Relaxed point defects in LaNi2ZnAl4 (Immm)

Each is one defect in a periodic cell, named by the atoms that it adds and removes. Nearby atoms may have rearranged, and its site needn't be the most stable one. Unless it was free, the lattice is the bulk crystal's, which may come from another functional.

One interstitial Ne atom (Al32La8NeNi16Zn8), relaxed in r2SCAN with the lattice free:
65
Lattice="-8.0106 7.021 0 0.0002 -7.0208 9.7723 16.0211 -14.0421 19.5446" pbc="T T T"
Al -5.992 4.821 1.612
Ni -3.998 3.496 2.338
Ni -1.985 -0.041 2.639
Al 0.028 -1.322 3.305
Al -4.068 1.301 3.377
La 2.02 -3.491 4.886
Zn -1.985 0.02 4.937
Al 0.006 -1.327 6.464
Al -3.989 1.325 6.492
Ni -1.985 -0.01 7.252
Ni 0.028 -3.525 7.434
Al 2.012 -4.84 8.206
Al -1.985 -2.216 8.223
Al 2.021 -2.2 8.16
La 4.025 -7.011 9.772
Zn 3.999 -3.51 9.772
Zn -4.109 -3.385 9.772
Zn 0.138 -3.385 9.772
Al 2.012 -4.84 11.339
Al -1.985 -2.216 11.321
Al 2.021 -2.2 11.385
Al -1.985 -4.744 11.999
Ni 0.028 -3.525 12.11
Ni 2.033 -7.027 12.326
Ni 6.025 -7.031 12.292
Al 4.034 -8.348 13.08
Al 8.016 -8.348 13.08
Al 0.097 -5.72 13.149
Al 4.021 -5.696 13.052
Zn 6.025 -7.001 14.608
La 10.03 -10.512 14.658
Zn 2.02 -7.034 14.659
La 6.025 -10.458 14.829
Al 4.012 -8.343 16.24
Al 8.039 -8.343 16.24
Al 3.943 -5.72 16.168
Al 0.019 -5.696 16.265
Ni 6.025 -7.062 16.906
Ni 2.007 -7.028 16.991
Ni 4.022 -10.525 17.229
Ni 8.029 -10.525 17.229
Ni 12.023 -10.546 17.207
Al 10.029 -9.221 17.932
Al 10.039 -11.861 17.978
Al 6.026 -11.848 18
Al 6.025 -9.191 17.999
La 8.026 -14.034 19.545
Ne 14.038 -12.38 19.545
Zn 8.051 -10.532 19.545
La 3.935 -7.124 19.545
La 8.116 -7.125 19.545
Al 10.039 -11.861 21.111
Al 6.026 -11.848 21.089
Al 6.025 -9.191 21.091
Ni 4.022 -10.525 21.86
Ni 8.029 -10.525 21.86
Ni 10.018 -14.049 22.098
Al 12.023 -15.364 22.849
Al 8.03 -12.717 22.825
La 6.025 -10.458 24.26
Zn 10.031 -14.055 24.431
Al 8.108 -12.741 25.94
Al 12.045 -15.369 26.009
Ni 10.044 -14.049 26.763
Al 14.036 -18.786 27.09
